Relaxed surfaces of TiGe2 (Fddd)

Miller indices refer to the conventional cell with roughly a = 8.6 Å, b = 5.0 Å, c = 8.8 Å. A slab's termination, or an adsorbate's site, needn't be the most stable one. Unless it was free, the lattice is the bulk crystal's, which may come from another functional.

A (011) slab (16 Ge and 8 Ti atoms), relaxed in RPBE:
24
Lattice="5.1249 0 0 0 8.7425 0 0 0 21.3517" pbc="T T F"
Ge 4.845 2.672 7.168
Ge 2.283 3.885 7.168
Ge 2.581 0.515 7.309
Ge 0.018 6.042 7.309
Ti 2.608 6.579 7.554
Ti 0.046 8.72 7.554
Ti 1.321 2.202 9.364
Ti 3.883 4.355 9.364
Ge 3.874 1.49 9.478
Ge 1.312 5.067 9.478
Ge 4.032 7.234 9.665
Ge 1.47 8.066 9.665
Ge 2.384 2.862 11.686
Ge 4.946 3.695 11.686
Ge 5.104 0.696 11.873
Ge 2.542 5.861 11.873
Ti 5.095 6.573 11.987
Ti 2.533 8.726 11.987
Ti 3.808 2.208 13.798
Ti 1.245 4.349 13.798
Ge 1.273 1.671 14.043
Ge 3.835 4.886 14.043
Ge 1.571 7.044 14.184
Ge 4.133 8.256 14.184

A (011) slab with H added as an adsorbate (32 Ge, 1 H and 16 Ti atoms), relaxed in RPBE with the first 24 atoms held:
49
Lattice="5.1249 8.7425 0 -5.1249 8.7425 0 0 0 21.3517" pbc="T T F"
Ge -0.279 2.672 5.918
Ge -0.279 11.415 5.918
Ge -2.842 12.627 5.918
Ge 2.283 12.627 5.918
Ge 0.018 6.042 6.059
Ge -2.544 9.258 6.059
Ge 2.581 9.258 6.059
Ge 0.018 14.784 6.059
Ti -2.517 6.579 6.304
Ti 2.608 6.579 6.304
Ti -5.079 8.72 6.304
Ti 0.046 8.72 6.304
Ti -1.242 4.355 8.114
Ti -3.804 10.945 8.114
Ti 1.321 10.945 8.114
Ti -1.242 13.097 8.114
Ge 1.312 5.067 8.228
Ge -1.251 10.232 8.228
Ge 3.874 10.232 8.228
Ge 1.312 13.809 8.228
Ge -1.093 7.234 8.415
Ge 4.032 7.234 8.415
Ge -3.655 8.066 8.415
Ge 1.47 8.066 8.415
Ge -0.163 3.698 10.438
Ge -2.735 11.597 10.435
Ge 2.398 11.613 10.431
Ge -0.158 12.432 10.458
Ge -0.049 0.698 10.632
Ge -2.562 5.87 10.63
Ge 2.576 5.852 10.639
Ge -0.053 9.416 10.573
Ti 0.008 6.588 10.675
Ti -2.619 8.722 10.733
Ti 2.519 8.706 10.738
Ti -0.008 15.33 10.728
Ti 1.289 4.331 12.541
Ti -1.314 10.934 12.54
Ti -1.351 2.304 12.604
Ti 1.338 13 12.611
Ge 1.212 10.235 12.724
Ge -1.177 5.061 12.76
Ge -3.873 10.399 12.798
Ge -1.221 13.629 12.797
Ge 1.562 7.048 12.93
Ge -1.039 8.192 12.901
Ge -3.583 7.007 12.969
Ge 4.15 8.292 12.964
H 2.514 11.949 13.645

A (011) slab with H added as an adsorbate (32 Ge, 1 H and 16 Ti atoms), relaxed in RPBE with the first 24 atoms held:
49
Lattice="5.1249 8.7425 0 -5.1249 8.7425 0 0 0 21.3517" pbc="T T F"
Ge -0.279 2.672 5.918
Ge -0.279 11.415 5.918
Ge -2.842 12.627 5.918
Ge 2.283 12.627 5.918
Ge 0.018 6.042 6.059
Ge -2.544 9.258 6.059
Ge 2.581 9.258 6.059
Ge 0.018 14.784 6.059
Ti -2.517 6.579 6.304
Ti 2.608 6.579 6.304
Ti -5.079 8.72 6.304
Ti 0.046 8.72 6.304
Ti -1.242 4.355 8.114
Ti -3.804 10.945 8.114
Ti 1.321 10.945 8.114
Ti -1.242 13.097 8.114
Ge 1.312 5.067 8.228
Ge -1.251 10.232 8.228
Ge 3.874 10.232 8.228
Ge 1.312 13.809 8.228
Ge -1.093 7.234 8.415
Ge 4.032 7.234 8.415
Ge -3.655 8.066 8.415
Ge 1.47 8.066 8.415
Ge -0.174 3.677 10.43
Ge -2.741 11.597 10.447
Ge 2.4 11.569 10.438
Ge -0.143 12.388 10.428
Ge -0.026 0.661 10.637
Ge -2.601 5.836 10.612
Ge 2.501 5.848 10.568
Ge -0.017 9.416 10.612
Ti -0.052 6.545 10.73
Ti -2.591 8.714 10.731
Ti 2.531 8.686 10.74
Ti -0.062 15.284 10.741
Ti 1.247 4.315 12.541
Ti -1.32 10.892 12.529
Ti 3.814 10.927 12.551
Ti 1.223 13.077 12.616
Ge -1.298 4.867 12.789
Ge -3.858 10.37 12.79
Ge 1.277 10.381 12.786
Ge -1.291 13.584 12.788
Ge -3.543 7.043 12.887
Ge 1.56 7.008 12.929
Ge -0.97 8.212 12.922
Ge 4.113 8.222 12.947
H 0.024 13.716 13.958

A (011) slab (32 Ge and 16 Ti atoms), relaxed in RPBE with the first 24 atoms held:
48
Lattice="5.1249 8.7425 0 -5.1249 8.7425 0 0 0 21.3517" pbc="T T F"
Ge -0.279 2.672 5.918
Ge -0.279 11.415 5.918
Ge -2.842 12.627 5.918
Ge 2.283 12.627 5.918
Ge 0.018 6.042 6.059
Ge -2.544 9.258 6.059
Ge 2.581 9.258 6.059
Ge 0.018 14.784 6.059
Ti -2.517 6.579 6.304
Ti 2.608 6.579 6.304
Ti -5.079 8.72 6.304
Ti 0.046 8.72 6.304
Ti -1.242 4.355 8.114
Ti -3.804 10.945 8.114
Ti 1.321 10.945 8.114
Ti -1.242 13.097 8.114
Ge 1.312 5.067 8.228
Ge -1.251 10.232 8.228
Ge 3.874 10.232 8.228
Ge 1.312 13.809 8.228
Ge -1.093 7.234 8.415
Ge 4.032 7.234 8.415
Ge -3.655 8.066 8.415
Ge 1.47 8.066 8.415
Ge -0.177 3.693 10.435
Ge -2.738 11.615 10.431
Ge 2.382 11.607 10.437
Ge -0.178 12.446 10.439
Ge -0.014 0.707 10.618
Ge -2.574 5.867 10.637
Ge 2.547 5.874 10.637
Ge -0.012 9.444 10.62
Ti -0.025 6.58 10.727
Ti -2.588 8.729 10.727
Ti 2.541 8.728 10.732
Ti -0.023 15.322 10.723
Ti 1.255 4.344 12.545
Ti -1.313 10.962 12.545
Ti 3.813 10.96 12.542
Ti 1.256 13.084 12.549
Ge -1.277 4.888 12.79
Ge -3.848 10.413 12.791
Ge 1.277 10.408 12.786
Ge -1.276 13.641 12.8
Ge -3.575 7.047 12.947
Ge 1.562 7.048 12.946
Ge -0.993 8.262 12.925
Ge 4.161 8.268 12.932

A (011) slab with N added as an adsorbate (32 Ge, 1 N and 16 Ti atoms), relaxed in RPBE with the first 24 atoms held:
49
Lattice="5.1249 8.7425 0 -5.1249 8.7425 0 0 0 21.3517" pbc="T T F"
Ge -0.279 2.672 5.918
Ge -0.279 11.415 5.918
Ge -2.842 12.627 5.918
Ge 2.283 12.627 5.918
Ge 0.018 6.042 6.059
Ge -2.544 9.258 6.059
Ge 2.581 9.258 6.059
Ge 0.018 14.784 6.059
Ti -2.517 6.579 6.304
Ti 2.608 6.579 6.304
Ti -5.079 8.72 6.304
Ti 0.046 8.72 6.304
Ti -1.242 4.355 8.114
Ti -3.804 10.945 8.114
Ti 1.321 10.945 8.114
Ti -1.242 13.097 8.114
Ge 1.312 5.067 8.228
Ge -1.251 10.232 8.228
Ge 3.874 10.232 8.228
Ge 1.312 13.809 8.228
Ge -1.093 7.234 8.415
Ge 4.032 7.234 8.415
Ge -3.655 8.066 8.415
Ge 1.47 8.066 8.415
Ge -2.775 11.643 10.435
Ge 2.395 11.627 10.437
Ge -0.249 3.859 10.549
Ge -0.015 9.441 10.544
Ge -0.169 12.46 10.485
Ge -0.023 0.708 10.631
Ge 2.602 5.866 10.646
Ti 0.059 6.621 10.613
Ti 2.551 8.705 10.673
Ti -2.571 8.82 10.679
Ti -0.013 15.347 10.717
Ge -2.559 6.081 11.079
Ti -1.326 10.881 12.516
Ti 1.33 4.368 12.56
Ge 1.205 10.144 12.7
Ti 3.753 11.073 12.675
Ti 1.398 12.94 12.71
Ge -3.87 10.4 12.77
Ge 1.519 7.107 12.853
Ge -0.98 8.11 12.923
Ge -1.214 13.594 12.886
Ge 3.999 8.318 12.96
Ge -1.055 5.324 13.286
Ge 0.741 15.418 13.47
N 2.942 12.451 13.695

A (011) slab with N added as an adsorbate (32 Ge, 1 N and 16 Ti atoms), relaxed in RPBE with the first 24 atoms held:
49
Lattice="5.1249 8.7425 0 -5.1249 8.7425 0 0 0 21.3517" pbc="T T F"
Ge -0.279 2.672 5.918
Ge -0.279 11.415 5.918
Ge -2.842 12.627 5.918
Ge 2.283 12.627 5.918
Ge 0.018 6.042 6.059
Ge -2.544 9.258 6.059
Ge 2.581 9.258 6.059
Ge 0.018 14.784 6.059
Ti -2.517 6.579 6.304
Ti 2.608 6.579 6.304
Ti -5.079 8.72 6.304
Ti 0.046 8.72 6.304
Ti -1.242 4.355 8.114
Ti -3.804 10.945 8.114
Ti 1.321 10.945 8.114
Ti -1.242 13.097 8.114
Ge 1.312 5.067 8.228
Ge -1.251 10.232 8.228
Ge 3.874 10.232 8.228
Ge 1.312 13.809 8.228
Ge -1.093 7.234 8.415
Ge 4.032 7.234 8.415
Ge -3.655 8.066 8.415
Ge 1.47 8.066 8.415
Ge -0.162 3.658 10.424
Ge -2.718 11.558 10.434
Ge -0.164 12.432 10.42
Ge 0.015 0.761 10.508
Ge 2.375 11.554 10.45
Ge -2.581 5.82 10.602
Ge 2.579 5.784 10.579
Ti -0.034 6.517 10.692
Ge -0.01 9.368 10.697
Ti -0.004 15.304 10.72
Ti -2.586 8.672 10.752
Ti 2.587 8.677 10.823
Ti 3.83 10.924 12.533
Ti -1.293 10.956 12.535
Ti 1.228 13.069 12.539
Ti 1.287 4.369 12.604
Ge -1.291 4.845 12.744
Ge 4.563 8.348 12.842
Ge -3.803 10.428 12.82
Ge 1.301 10.392 12.812
Ge 1.427 7.175 12.88
Ge -3.462 6.943 13.013
Ge -1.27 13.704 12.97
Ge -1.104 8.247 13.066
N 2.205 5.621 13.765

A (011) slab (32 Ge and 16 Ti atoms), relaxed in RPBE with the first 24 atoms held:
48
Lattice="5.1249 8.7425 0 -5.1249 8.7425 0 0 0 21.3517" pbc="T T F"
Ge -0.279 2.672 5.918
Ge -0.279 11.415 5.918
Ge -2.842 12.627 5.918
Ge 2.283 12.627 5.918
Ge 0.018 6.042 6.059
Ge -2.544 9.258 6.059
Ge 2.581 9.258 6.059
Ge 0.018 14.784 6.059
Ti -2.517 6.579 6.304
Ti 2.608 6.579 6.304
Ti -5.079 8.72 6.304
Ti 0.046 8.72 6.304
Ti -1.242 4.355 8.114
Ti -3.804 10.945 8.114
Ti 1.321 10.945 8.114
Ti -1.242 13.097 8.114
Ge 1.312 5.067 8.228
Ge -1.251 10.232 8.228
Ge 3.874 10.232 8.228
Ge 1.312 13.809 8.228
Ge -1.093 7.234 8.415
Ge 4.032 7.234 8.415
Ge -3.655 8.066 8.415
Ge 1.47 8.066 8.415
Ge -0.194 3.753 10.448
Ge -2.752 11.634 10.424
Ge 2.413 11.646 10.415
Ge -0.166 12.488 10.44
Ge 0.025 9.549 10.472
Ge 0 0.662 10.672
Ge 2.539 5.886 10.662
Ti -0.016 6.598 10.746
Ti 2.525 8.732 10.723
Ti -2.53 8.831 10.672
Ti -0.07 15.34 10.732
Ge -2.619 6.068 10.944
Ti 1.267 4.333 12.541
Ti -1.31 10.948 12.514
Ti 3.821 10.95 12.536
Ti 1.257 13.028 12.583
Ge -1.25 4.871 12.835
Ge -0.575 8.399 12.803
Ge -3.837 10.388 12.785
Ge 1.296 10.41 12.813
Ge -1.283 13.584 12.888
Ge 1.607 6.974 13.061
Ge 3.916 8.343 13.073
Ge 0.65 15.41 13.413

A (011) slab with H added as an adsorbate (32 Ge, 1 H and 16 Ti atoms), relaxed in RPBE with the first 24 atoms held:
49
Lattice="5.1249 8.7425 0 -5.1249 8.7425 0 0 0 21.3517" pbc="T T F"
Ge -0.279 2.672 5.918
Ge -0.279 11.415 5.918
Ge -2.842 12.627 5.918
Ge 2.283 12.627 5.918
Ge 0.018 6.042 6.059
Ge -2.544 9.258 6.059
Ge 2.581 9.258 6.059
Ge 0.018 14.784 6.059
Ti -2.517 6.579 6.304
Ti 2.608 6.579 6.304
Ti -5.079 8.72 6.304
Ti 0.046 8.72 6.304
Ti -1.242 4.355 8.114
Ti -3.804 10.945 8.114
Ti 1.321 10.945 8.114
Ti -1.242 13.097 8.114
Ge 1.312 5.067 8.228
Ge -1.251 10.232 8.228
Ge 3.874 10.232 8.228
Ge 1.312 13.809 8.228
Ge -1.093 7.234 8.415
Ge 4.032 7.234 8.415
Ge -3.655 8.066 8.415
Ge 1.47 8.066 8.415
Ge -0.149 3.742 10.433
Ge -2.709 11.634 10.421
Ge 2.383 11.639 10.426
Ge -0.011 0.81 10.474
Ge -0.169 12.487 10.466
Ge -0.048 9.415 10.581
Ge -2.567 5.9 10.661
Ti -0.033 6.615 10.683
Ti -2.641 8.724 10.746
Ti 2.562 8.808 10.711
Ti 0.005 15.352 10.736
Ge 2.542 6.042 10.903
Ti -1.289 10.949 12.538
Ti -1.323 2.295 12.561
Ti 1.294 4.292 12.568
Ti 1.347 13.004 12.604
Ge 1.215 10.202 12.742
Ge -1.185 4.995 12.81
Ge 4.586 8.436 12.831
Ge -3.83 10.428 12.839
Ge -1.198 13.626 12.825
Ge -1.208 8.31 13.031
Ge -3.525 6.939 13.092
Ge 0.832 6.798 13.314
H 2.434 11.795 13.597

A (011) slab with H added as an adsorbate (32 Ge, 1 H and 16 Ti atoms), relaxed in RPBE with the first 24 atoms held:
49
Lattice="5.1249 8.7425 0 -5.1249 8.7425 0 0 0 21.3517" pbc="T T F"
Ge -0.279 2.672 5.918
Ge -0.279 11.415 5.918
Ge -2.842 12.627 5.918
Ge 2.283 12.627 5.918
Ge 0.018 6.042 6.059
Ge -2.544 9.258 6.059
Ge 2.581 9.258 6.059
Ge 0.018 14.784 6.059
Ti -2.517 6.579 6.304
Ti 2.608 6.579 6.304
Ti -5.079 8.72 6.304
Ti 0.046 8.72 6.304
Ti -1.242 4.355 8.114
Ti -3.804 10.945 8.114
Ti 1.321 10.945 8.114
Ti -1.242 13.097 8.114
Ge 1.312 5.067 8.228
Ge -1.251 10.232 8.228
Ge 3.874 10.232 8.228
Ge 1.312 13.809 8.228
Ge -1.093 7.234 8.415
Ge 4.032 7.234 8.415
Ge -3.655 8.066 8.415
Ge 1.47 8.066 8.415
Ge -0.168 3.759 10.439
Ge -2.708 11.652 10.415
Ge 2.371 11.655 10.41
Ge 0.029 0.811 10.477
Ge -0.198 12.505 10.451
Ti 2.609 8.855 10.645
Ti -0.02 6.545 10.674
Ti -2.595 8.779 10.717
Ge 0.001 9.348 10.735
Ti -0.012 15.347 10.74
Ge -2.58 5.963 10.774
Ge 2.527 6.137 11.015
Ti -1.304 2.232 12.497
Ti -1.316 10.922 12.549
Ti 1.251 13.078 12.541
Ti 1.252 4.322 12.572
Ge 1.317 10.416 12.747
Ge 4.5 8.427 12.816
Ge -3.846 10.431 12.794
Ge -1.295 4.865 12.922
Ge -1.264 13.604 12.87
Ge -1.426 8.097 13.014
Ge -3.77 6.888 13.301
Ge 0.574 6.672 13.521
H -1.104 9.557 13.9

A (011) slab with H added as an adsorbate (32 Ge, 1 H and 16 Ti atoms), relaxed in RPBE with the first 24 atoms held:
49
Lattice="5.1249 8.7425 0 -5.1249 8.7425 0 0 0 21.3517" pbc="T T F"
Ge -0.279 2.672 5.918
Ge -0.279 11.415 5.918
Ge -2.842 12.627 5.918
Ge 2.283 12.627 5.918
Ge 0.018 6.042 6.059
Ge -2.544 9.258 6.059
Ge 2.581 9.258 6.059
Ge 0.018 14.784 6.059
Ti -2.517 6.579 6.304
Ti 2.608 6.579 6.304
Ti -5.079 8.72 6.304
Ti 0.046 8.72 6.304
Ti -1.242 4.355 8.114
Ti -3.804 10.945 8.114
Ti 1.321 10.945 8.114
Ti -1.242 13.097 8.114
Ge 1.312 5.067 8.228
Ge -1.251 10.232 8.228
Ge 3.874 10.232 8.228
Ge 1.312 13.809 8.228
Ge -1.093 7.234 8.415
Ge 4.032 7.234 8.415
Ge -3.655 8.066 8.415
Ge 1.47 8.066 8.415
Ge -0.176 3.745 10.435
Ge 2.383 11.623 10.415
Ge -2.718 11.682 10.415
Ge -0.176 12.492 10.424
Ge 0.028 0.787 10.472
Ge -2.578 5.876 10.631
Ti -0.063 6.597 10.737
Ti -2.595 8.733 10.715
Ti 2.59 8.824 10.677
Ge -0.011 9.404 10.676
Ti -0.005 15.331 10.739
Ge 2.529 6.091 11.105
Ti 3.809 10.933 12.512
Ti -1.298 11.008 12.539
Ti 1.261 13.056 12.508
Ti 1.224 4.267 12.588
Ge 4.529 8.374 12.797
Ge -3.824 10.392 12.778
Ge 1.281 10.378 12.765
Ge -1.313 4.821 12.879
Ge -3.505 6.968 12.994
Ge -1.214 8.366 13.062
Ge -1.27 13.648 13.109
Ge 0.58 6.629 13.464
H -1.342 14.659 14.318
